Relaxed crystal structures

Na3MgNbO5 (C2/m), relaxed in r2SCAN:
{"group": "C2/m", "cell": {"a": 5.413, "b": 15.498, "c": 5.654, "beta": 108.21}, "sites": [["Na", "2a", 0, 0, 0], ["Na", "2d", 0, 0.5, 0.5], ["Na", "4g", 0, 0.2064, 0], ["Na", "4g", 0, 0.4022, 0], ["Mg", "4h", 0, 0.3021, 0.5], ["Nb", "4h", 0, 0.1048, 0.5], ["O", "4i", 0.2005, 0, 0.7067], ["O", "8j", 0.2325, 0.1085, 0.2918], ["O", "8j", 0.2327, 0.1937, 0.7049]]}

Na3MgSbO5 (C2/m), relaxed in r2SCAN:
{"group": "C2/m", "cell": {"a": 5.418, "b": 15.549, "c": 5.662, "beta": 108.12}, "sites": [["Na", "2a", 0, 0, 0], ["Na", "2d", 0, 0.5, 0.5], ["Na", "4g", 0, 0.2064, 0], ["Na", "4g", 0, 0.4011, 0], ["Mg", "4h", 0, 0.3015, 0.5], ["Sb", "4h", 0, 0.104, 0.5], ["O", "4i", 0.2022, 0, 0.7056], ["O", "8j", 0.2324, 0.1075, 0.2919], ["O", "8j", 0.2323, 0.194, 0.706]]}

Na3MgNbO5 (P2/c), relaxed in r2SCAN:
{"group": "P2/c", "cell": {"a": 5.672, "b": 15.711, "c": 5.362, "beta": 108.37}, "sites": [["Nb", "2e", 0, 0.0598, 0.25], ["Mg", "2e", 0, 0.2594, 0.25], ["Mg", "2e", 0, 0.4517, 0.25], ["Nb", "2e", 0, 0.6477, 0.25], ["Na", "2e", 0, 0.8452, 0.25], ["Na", "2f", 0.5, 0.1643, 0.25], ["Na", "2f", 0.5, 0.3577, 0.25], ["Na", "2f", 0.5, 0.5461, 0.25], ["Na", "2f", 0.5, 0.7451, 0.25], ["Na", "2f", 0.5, 0.9456, 0.25], ["O", "4g", 0.2036, 0.0392, 0.0105], ["O", "4g", 0.2101, 0.2649, 0.9886], ["O", "4g", 0.2012, 0.4475, 0.9734], ["O", "4g", 0.2042, 0.6481, 0.0027], ["O", "4g", 0.2144, 0.8557, 0.9532]]}

Na3MgNbO5 (P2/c), relaxed in r2SCAN:
{"group": "P2/c", "cell": {"a": 5.676, "b": 31.474, "c": 5.359, "beta": 108.53}, "sites": [["Na", "2e", 0, 0.0256, 0.25], ["Nb", "2e", 0, 0.9255, 0.25], ["Nb", "2e", 0, 0.1344, 0.25], ["Na", "2e", 0, 0.818, 0.25], ["Mg", "2e", 0, 0.2341, 0.25], ["Nb", "2e", 0, 0.7194, 0.25], ["Mg", "2e", 0, 0.3299, 0.25], ["Mg", "2e", 0, 0.6215, 0.25], ["Nb", "2e", 0, 0.4271, 0.25], ["Mg", "2e", 0, 0.5245, 0.25], ["Na", "2f", 0.5, 0.9755, 0.25], ["Na", "2f", 0.5, 0.0789, 0.25], ["Na", "2f", 0.5, 0.8684, 0.25], ["Na", "2f", 0.5, 0.1868, 0.25], ["Na", "2f", 0.5, 0.7681, 0.25], ["Na", "2f", 0.5, 0.2833, 0.25], ["Na", "2f", 0.5, 0.6684, 0.25], ["Na", "2f", 0.5, 0.3775, 0.25], ["Na", "2f", 0.5, 0.5729, 0.25], ["Na", "2f", 0.5, 0.4772, 0.25], ["O", "4g", 0.2223, 0.0341, 0.9602], ["O", "4g", 0.2036, 0.9158, 0.0094], ["O", "4g", 0.2012, 0.1248, 0.0092], ["O", "4g", 0.2153, 0.8235, 0.9539], ["O", "4g", 0.2101, 0.2369, 0.9892], ["O", "4g", 0.2044, 0.7196, 0.0031], ["O", "4g", 0.2004, 0.328, 0.9746], ["O", "4g", 0.2045, 0.6193, 0.9753], ["O", "4g", 0.2014, 0.4272, 0.0015], ["O", "4g", 0.2036, 0.5266, 0.9762]]}
